Relaxed structures from a DFT study of interstitial Ta at the 90° Shockley partial in Si (Fd-3m)

They can include metastable forms and reference structures, such as a clean host or a free molecule. Learned potentials proposed many of the starting structures, and made any amorphous part.

The defect in the dipole's cell (Si576Ta, charge +1), relaxed in r2SCAN:
577
Lattice="18.8602 -18.9094 0.0129 21.0645 18.9094 -0.0214 0 0 15.3992" pbc="T T T"
Si 19.66 -16.152 0.024
Si 21.844 -15.348 0.023
Si 15.091 -12.998 0.023
Si 21.75 -12.991 0.016
Si 17.311 -12.202 0.02
Si 23.933 -12.161 0.014
Si 10.552 -9.863 0.02
Si 17.268 -9.837 0.014
Si 23.904 -9.82 0.01
Si 19.493 -9.052 0.012
Si 19.52 -6.692 0.012
Si 26.129 -6.699 0.002
Si 8.257 -5.885 0.011
Si 15.07 -5.896 0.006
Si 21.748 -5.903 0.009
Si 28.341 -5.933 0.025
Si 28.381 -3.588 0.034
Si 15.165 -3.53 0.005
Si 21.848 -3.544 0.01
Si 3.681 -2.761 0.02
Si 17.438 -2.757 0.006
Si 24.083 -2.756 0.003
Si 17.732 -0.407 0.014
Si 1.087 0.394 0.03
Si 19.969 0.397 -0.003
Si 20.246 2.746 0.008
Si 34.024 2.67 0.04
Si 7.343 2.788 0.001
Si 13.742 2.894 0.016
Si 22.493 3.544 0.014
Si 36.234 3.549 -0.008
Si 15.95 3.607 0.007
Si 29.359 5.838 0.039
Si 16.014 5.943 0.01
Si 22.614 5.901 0.003
Si 31.601 6.647 0.008
Si 18.224 6.712 0.003
Si 24.861 6.675 0.006
Si 24.888 9.042 0.003
Si 11.645 9.062 -0.008
Si 18.246 9.058 0.005
Si 13.849 9.826 0.027
Si 20.454 9.849 -0.001
Si 27.124 9.82 0.016
Si 20.421 12.204 -0.003
Si 27.102 12.198 0
Si 16.019 12.943 -0.011
Si 22.63 12.993 -0.005
Si 22.537 15.351 -0.007
Si 18.107 16.128 -0.012
Si 3.352 -0.402 0.081
Si 7.631 0.426 0.071
Si 29.309 3.453 0.057
Si 13.826 12.159 0.061
Si 30.595 -2.854 0.161
Si 13.347 0.612 0.263
Si 31.131 -0.609 0.668
Si 11.134 0.615 1.254
Si 33.335 -0.61 1.664
Si 11.719 -3.425 1.805
Si 10.579 2.867 1.759
Si 16.325 -16.15 1.939
Si 18.529 -15.345 1.939
Si 18.435 -12.989 1.941
Si 25.032 -12.96 1.923
Si 13.903 -12.253 1.937
Si 20.641 -12.198 1.938
Si 13.898 -9.861 1.931
Si 20.603 -9.842 1.933
Si 27.19 -9.82 1.908
Si 16.137 -9.062 1.939
Si 29.407 -9.096 1.927
Si 9.428 -9.039 1.944
Si 22.81 -9.043 1.935
Si 29.401 -6.776 1.935
Si 16.168 -6.685 1.941
Si 22.835 -6.693 1.933
Si 9.434 -6.635 1.93
Si 18.414 -5.907 1.938
Si 25.05 -5.911 1.927
Si 11.687 -5.824 1.869
Si 25.137 -3.559 1.929
Si 4.834 -3.539 1.948
Si 18.515 -3.544 1.941
Si 33.746 -2.899 1.93
Si 20.766 -2.753 1.931
Si 14.055 -2.701 1.908
Si 21.038 -0.401 1.914
Si 27.604 -0.431 1.888
Si 23.309 0.389 1.866
Si 37.711 0.4 1.917
Si 23.608 2.738 1.922
Si 4.087 2.758 1.935
Si 16.96 2.756 1.937
Si 32.712 3.391 1.927
Si 19.184 3.548 1.935
Si 25.9 3.491 1.92
Si 6.235 3.607 1.906
Si 12.711 3.73 1.92
Si 32.725 5.804 1.919
Si 19.295 5.903 1.929
Si 25.983 5.866 1.923
Si 12.736 6.037 1.931
Si 14.949 6.741 1.935
Si 21.52 6.697 1.928
Si 8.348 6.767 1.862
Si 28.264 9.031 1.943
Si 14.952 9.069 1.948
Si 21.553 9.056 1.927
Si 17.151 9.849 1.929
Si 23.778 9.843 1.926
Si 17.115 12.192 1.928
Si 23.754 12.208 1.923
Si 19.308 12.987 1.923
Si 25.979 13.003 1.927
Si 19.211 15.337 1.916
Si 21.397 16.141 1.915
Si 21.084 18.5 1.926
Si 31.592 -6.01 2.023
Si 27.354 -2.788 1.96
Si 7.057 -2.708 1.956
Si 14.526 -0.373 2.009
Si 4.483 0.411 2.001
Si 16.742 0.402 1.961
Si 30.366 2.646 2.038
Si 28.243 6.634 1.972
Si 31.571 -3.685 2.095
Si 6.795 -0.342 2.107
Si 29.8 0.338 2.328
Si 11.232 -0.343 3.461
Si 34.249 0.335 3.677
Si 9.473 3.682 3.695
Si 26.093 -9.07 3.839
Si 12.778 -9.03 3.846
Si 12.793 -6.63 3.824
Si 24.072 -2.761 3.849
Si 10.657 -2.65 3.753
Si 24.287 -0.407 3.824
Si 36.564 -0.419 3.785
Si 1.107 0.402 3.845
Si 26.505 0.368 3.779
Si 33.985 2.702 3.814
Si 13.681 2.782 3.826
Si 22.512 3.54 3.845
Si 36.211 3.534 3.831
Si 22.625 5.903 3.848
Si 9.454 6.007 3.764
Si 31.605 6.639 3.849
Si 24.873 6.683 3.846
Si 24.908 9.059 3.846
Si 20.412 12.193 3.848
Si 27.145 12.25 3.849
Si 22.619 12.983 3.845
Si 22.519 15.34 3.84
Si 18.106 16.144 3.839
Si 19.654 -16.149 3.863
Si 21.84 -15.343 3.867
Si 15.071 -13.01 3.857
Si 21.746 -12.993 3.861
Si 17.296 -12.212 3.86
Si 23.936 -12.195 3.857
Si 10.548 -9.867 3.861
Si 23.895 -9.852 3.855
Si 17.268 -9.848 3.858
Si 19.493 -9.06 3.858
Si 19.522 -6.701 3.857
Si 26.094 -6.743 3.851
Si 28.308 -6.041 3.856
Si 15.055 -5.869 3.863
Si 21.746 -5.906 3.856
Si 8.32 -5.803 3.863
Si 28.328 -3.733 3.867
Si 21.845 -3.551 3.852
Si 34.815 -3.612 3.881
Si 15.125 -3.492 3.869
Si 8.31 -3.389 3.853
Si 3.656 -2.771 3.864
Si 17.418 -2.743 3.866
Si 3.338 -0.41 3.869
Si 17.717 -0.393 3.921
Si 13.427 0.425 3.9
Si 19.988 0.396 3.872
Si 20.263 2.748 3.855
Si 26.975 2.696 3.877
Si 7.301 2.891 3.856
Si 15.895 3.555 3.856
Si 29.355 5.82 3.922
Si 15.99 5.907 3.859
Si 18.205 6.69 3.851
Si 11.645 6.773 3.852
Si 18.234 9.041 3.85
Si 11.639 9.093 3.86
Si 13.855 9.821 3.88
Si 20.442 9.838 3.851
Si 27.147 9.859 3.86
Si 13.838 12.144 3.915
Si 16.018 12.956 3.863
Si 30.461 -2.867 4.031
Si 29.312 3.423 3.994
Si 7.706 0.6 4.123
Si 29.899 -0.617 4.537
Si 9.908 0.605 5.124
Si 27.684 -0.618 5.525
Si 10.447 2.849 5.628
Si 11.709 -3.434 5.738
Si 33.403 -0.435 5.71
Si 37.7 0.393 5.702
Si 8.362 6.747 5.714
Si 21.106 18.507 5.741
Si 16.317 -16.155 5.773
Si 18.523 -15.354 5.786
Si 18.429 -12.996 5.783
Si 25.03 -12.946 5.795
Si 13.949 -12.201 5.781
Si 20.635 -12.206 5.785
Si 20.594 -9.851 5.784
Si 13.921 -9.827 5.767
Si 27.197 -9.829 5.76
Si 22.801 -9.06 5.779
Si 29.402 -9.065 5.795
Si 9.427 -9.042 5.784
Si 16.156 -9.045 5.78
Si 16.182 -6.679 5.777
Si 22.818 -6.714 5.782
Si 29.396 -6.743 5.804
Si 9.433 -6.643 5.783
Si 31.598 -5.994 5.849
Si 18.427 -5.905 5.78
Si 25.028 -5.946 5.776
Si 11.681 -5.831 5.762
Si 4.819 -3.555 5.781
Si 25.085 -3.611 5.779
Si 18.529 -3.547 5.779
Si 27.294 -2.9 5.771
Si 20.778 -2.753 5.779
Si 33.699 -2.796 5.784
Si 7.027 -2.711 5.77
Si 14.015 -2.695 5.817
Si 21.056 -0.403 5.789
Si 4.321 0.405 5.82
Si 16.582 0.408 5.844
Si 23.293 0.4 5.771
Si 16.945 2.75 5.782
Si 23.587 2.75 5.778
Si 4.087 2.77 5.778
Si 19.177 3.541 5.772
Si 25.861 3.525 5.777
Si 32.84 3.518 5.761
Si 6.242 3.628 5.798
Si 12.658 3.584 5.755
Si 12.704 5.929 5.763
Si 19.29 5.899 5.775
Si 25.972 5.891 5.781
Si 32.79 5.89 5.763
Si 14.915 6.697 5.785
Si 21.517 6.689 5.771
Si 28.231 6.66 5.819
Si 14.935 9.037 5.8
Si 21.551 9.049 5.773
Si 28.258 9.046 5.791
Si 17.142 9.818 5.777
Si 23.776 9.834 5.771
Si 17.119 12.16 5.774
Si 23.749 12.198 5.768
Si 19.304 12.986 5.771
Si 25.971 12.99 5.772
Si 19.216 15.343 5.765
Si 21.404 16.144 5.766
Si 31.57 -3.669 5.909
Si 6.528 -0.376 5.883
Si 14.261 -0.334 5.946
Si 30.624 2.675 5.911
Si 31.221 0.37 6.185
Si 9.814 -0.375 7.309
Si 26.761 0.321 7.54
Si 10.407 -2.684 7.596
Si 24.44 -0.417 7.638
Si 34.521 0.346 7.598
Si 34.063 2.684 7.63
Si 9.466 3.675 7.587
Si 9.445 5.998 7.641
Si 19.658 -16.151 7.709
Si 21.843 -15.348 7.714
Si 15.098 -12.986 7.704
Si 21.749 -12.991 7.71
Si 17.317 -12.196 7.71
Si 23.932 -12.161 7.71
Si 10.553 -9.855 7.706
Si 17.273 -9.831 7.709
Si 23.904 -9.82 7.707
Si 12.792 -9.048 7.695
Si 19.497 -9.049 7.709
Si 26.11 -9.039 7.685
Si 12.816 -6.664 7.673
Si 19.521 -6.689 7.71
Si 26.128 -6.7 7.7
Si 8.256 -5.885 7.707
Si 15.072 -5.893 7.704
Si 21.749 -5.903 7.708
Si 28.34 -5.934 7.724
Si 28.379 -3.589 7.733
Si 34.806 -3.63 7.686
Si 8.184 -3.511 7.698
Si 15.165 -3.528 7.703
Si 21.847 -3.544 7.708
Si 3.681 -2.76 7.719
Si 17.439 -2.756 7.703
Si 24.081 -2.759 7.701
Si 17.731 -0.407 7.711
Si 36.735 -0.416 7.663
Si 1.087 0.395 7.727
Si 19.968 0.397 7.691
Si 20.241 2.747 7.7
Si 27.006 2.682 7.658
Si 7.343 2.789 7.7
Si 13.742 2.894 7.716
Si 22.485 3.544 7.693
Si 15.95 3.606 7.707
Si 36.26 3.56 7.693
Si 29.368 5.82 7.732
Si 16.013 5.941 7.709
Si 22.608 5.902 7.701
Si 11.648 6.74 7.683
Si 18.223 6.712 7.702
Si 24.853 6.679 7.7
Si 31.608 6.657 7.678
Si 24.886 9.045 7.701
Si 11.644 9.063 7.691
Si 18.246 9.058 7.705
Si 13.848 9.828 7.726
Si 20.453 9.849 7.698
Si 27.124 9.82 7.716
Si 20.421 12.204 7.696
Si 27.102 12.198 7.703
Si 16.018 12.944 7.69
Si 22.63 12.993 7.694
Si 22.538 15.352 7.692
Si 18.106 16.129 7.689
Si 3.352 -0.401 7.779
Si 7.631 0.426 7.771
Si 29.313 3.425 7.783
Si 13.825 12.161 7.76
Si 30.586 -2.837 7.871
Si 13.347 0.612 7.962
Si 31.11 -0.582 8.382
Si 11.134 0.615 8.954
Si 33.321 -0.6 9.359
Si 11.718 -3.426 9.506
Si 10.578 2.867 9.459
Si 16.358 -16.145 9.628
Si 18.553 -15.342 9.635
Si 18.442 -12.987 9.633
Si 25.03 -12.96 9.622
Si 13.984 -12.203 9.642
Si 20.646 -12.196 9.634
Si 13.923 -9.828 9.627
Si 20.604 -9.841 9.632
Si 27.189 -9.82 9.607
Si 29.406 -9.095 9.627
Si 9.415 -9.041 9.623
Si 16.158 -9.04 9.638
Si 22.811 -9.044 9.634
Si 29.4 -6.776 9.635
Si 16.177 -6.671 9.64
Si 22.833 -6.696 9.632
Si 9.433 -6.634 9.628
Si 18.421 -5.899 9.637
Si 25.047 -5.918 9.626
Si 11.686 -5.827 9.568
Si 25.128 -3.569 9.629
Si 4.834 -3.538 9.648
Si 18.516 -3.538 9.639
Si 33.742 -2.891 9.628
Si 20.765 -2.752 9.629
Si 14.055 -2.702 9.608
Si 27.585 -0.456 9.584
Si 21.033 -0.401 9.611
Si 23.302 0.383 9.558
Si 37.718 0.402 9.613
Si 23.579 2.734 9.607
Si 4.083 2.759 9.631
Si 16.961 2.755 9.636
Si 19.185 3.547 9.632
Si 25.859 3.499 9.57
Si 32.993 3.497 9.569
Si 6.233 3.607 9.604
Si 12.711 3.73 9.621
Si 19.293 5.902 9.629
Si 25.974 5.871 9.616
Si 32.833 5.898 9.551
Si 12.735 6.037 9.631
Si 14.949 6.74 9.635
Si 21.517 6.697 9.627
Si 8.347 6.767 9.562
Si 28.258 9.016 9.643
Si 14.952 9.068 9.646
Si 21.552 9.057 9.626
Si 17.151 9.849 9.629
Si 23.777 9.845 9.625
Si 17.116 12.192 9.627
Si 23.754 12.209 9.623
Si 19.309 12.986 9.622
Si 25.978 13.005 9.627
Si 19.214 15.336 9.614
Si 21.399 16.141 9.615
Si 21.088 18.5 9.624
Si 31.591 -6.007 9.722
Si 27.344 -2.806 9.662
Si 7.057 -2.708 9.655
Si 14.526 -0.374 9.709
Si 4.483 0.412 9.699
Si 16.743 0.401 9.66
Si 28.245 6.609 9.66
Si 31.569 -3.681 9.795
Si 6.795 -0.341 9.806
Si 30.246 2.64 9.834
Si 29.757 0.336 10.064
Si 11.232 -0.343 11.161
Si 34.261 0.322 11.364
Si 9.47 3.683 11.395
Si 26.093 -9.07 11.54
Si 12.782 -9.041 11.546
Si 12.787 -6.635 11.525
Si 24.058 -2.779 11.549
Si 10.658 -2.65 11.453
Si 24.254 -0.43 11.522
Si 36.577 -0.42 11.484
Si 26.47 0.312 11.475
Si 1.109 0.402 11.544
Si 26.804 2.648 11.548
Si 34.132 2.682 11.501
Si 13.683 2.782 11.527
Si 22.509 3.54 11.544
Si 36.301 3.56 11.537
Ta 31.571 4.155 11.519
Si 22.623 5.903 11.547
Si 9.453 6.007 11.464
Si 24.871 6.682 11.543
Si 31.71 6.673 11.548
Si 18.235 9.04 11.55
Si 24.905 9.058 11.545
Si 20.412 12.193 11.547
Si 27.145 12.248 11.547
Si 22.619 12.983 11.546
Si 22.52 15.339 11.54
Si 18.111 16.142 11.537
Si 19.661 -16.148 11.566
Si 21.844 -15.342 11.568
Si 15.114 -12.994 11.561
Si 21.744 -12.992 11.562
Si 17.328 -12.201 11.562
Si 23.935 -12.194 11.557
Si 23.894 -9.852 11.556
Si 10.523 -9.839 11.559
Si 17.277 -9.838 11.559
Si 19.5 -9.057 11.559
Si 19.522 -6.699 11.557
Si 26.093 -6.743 11.552
Si 28.308 -6.042 11.557
Si 15.054 -5.874 11.564
Si 21.745 -5.91 11.556
Si 8.319 -5.806 11.563
Si 28.328 -3.735 11.57
Si 21.835 -3.559 11.552
Si 34.816 -3.607 11.577
Si 15.122 -3.495 11.57
Si 8.31 -3.39 11.553
Si 3.656 -2.77 11.564
Si 17.417 -2.745 11.567
Si 3.34 -0.409 11.569
Si 17.716 -0.395 11.622
Si 13.428 0.425 11.601
Si 19.987 0.394 11.572
Si 20.26 2.746 11.555
Si 7.298 2.891 11.556
Si 15.898 3.555 11.557
Si 29.289 5.723 11.616
Si 15.991 5.907 11.559
Si 18.205 6.689 11.552
Si 11.644 6.773 11.552
Si 11.639 9.093 11.559
Si 13.856 9.819 11.578
Si 20.443 9.837 11.551
Si 27.146 9.855 11.556
Si 13.84 12.142 11.61
Si 16.018 12.959 11.561
Si 30.462 -2.872 11.736
Si 7.705 0.601 11.823
Si 29.066 3.337 11.808
Si 29.894 -0.626 12.252
Si 9.908 0.606 12.823
Si 27.681 -0.616 13.235
Si 10.446 2.85 13.327
Si 11.709 -3.435 13.438
Si 33.412 -0.426 13.403
Si 37.707 0.394 13.403
Si 8.361 6.747 13.414
Si 21.11 18.507 13.441
Si 16.339 -16.155 13.493
Si 18.54 -15.354 13.498
Si 18.435 -12.996 13.495
Si 25.029 -12.946 13.496
Si 13.992 -12.204 13.483
Si 20.639 -12.205 13.49
Si 20.596 -9.85 13.487
Si 13.923 -9.829 13.472
Si 27.197 -9.829 13.46
Si 22.802 -9.06 13.481
Si 29.401 -9.066 13.495
Si 9.417 -9.047 13.504
Si 16.159 -9.045 13.481
Si 16.182 -6.679 13.479
Si 22.818 -6.715 13.483
Si 29.397 -6.744 13.504
Si 9.433 -6.643 13.485
Si 31.602 -6.004 13.546
Si 18.426 -5.906 13.481
Si 25.028 -5.946 13.477
Si 11.681 -5.833 13.464
Si 4.819 -3.555 13.48
Si 25.082 -3.612 13.48
Si 18.527 -3.548 13.48
Si 27.291 -2.9 13.474
Si 20.776 -2.755 13.481
Si 33.701 -2.793 13.481
Si 7.027 -2.711 13.47
Si 14.015 -2.696 13.518
Si 21.051 -0.406 13.492
Si 4.32 0.405 13.521
Si 16.584 0.407 13.545
Si 23.289 0.395 13.476
Si 23.568 2.745 13.485
Si 4.086 2.77 13.482
Si 16.948 2.75 13.484
Si 19.182 3.54 13.477
Si 25.837 3.529 13.502
Si 32.963 3.487 13.475
Si 6.241 3.629 13.5
Si 12.658 3.584 13.453
Si 12.704 5.929 13.462
Si 19.291 5.899 13.476
Si 25.973 5.893 13.474
Si 32.84 5.912 13.521
Si 14.915 6.697 13.484
Si 21.519 6.688 13.473
Si 28.242 6.651 13.518
Si 14.936 9.037 13.499
Si 21.552 9.048 13.473
Si 28.254 9.04 13.486
Si 17.143 9.818 13.476
Si 23.777 9.832 13.472
Si 17.119 12.16 13.472
Si 23.749 12.197 13.468
Si 19.305 12.985 13.471
Si 25.97 12.99 13.47
Si 19.218 15.342 13.465
Si 21.406 16.144 13.466
Si 31.578 -3.682 13.604
Si 6.528 -0.376 13.582
Si 14.262 -0.334 13.646
Si 30.534 2.648 13.582
Si 31.226 0.377 13.885
Si 9.814 -0.375 15.008
Si 26.764 0.332 15.245
Si 10.407 -2.683 15.296
Si 24.443 -0.413 15.343
Si 34.524 0.344 15.299
Si 9.467 3.675 15.286
Si 9.445 5.997 15.34
Si 12.789 -9.054 15.398
Si 26.111 -9.039 15.386
Si 12.815 -6.668 15.375
Si 34.806 -3.631 15.384
Si 8.184 -3.511 15.397
Si 36.738 -0.417 15.36
Si 27.009 2.693 15.374
Si 11.648 6.74 15.382
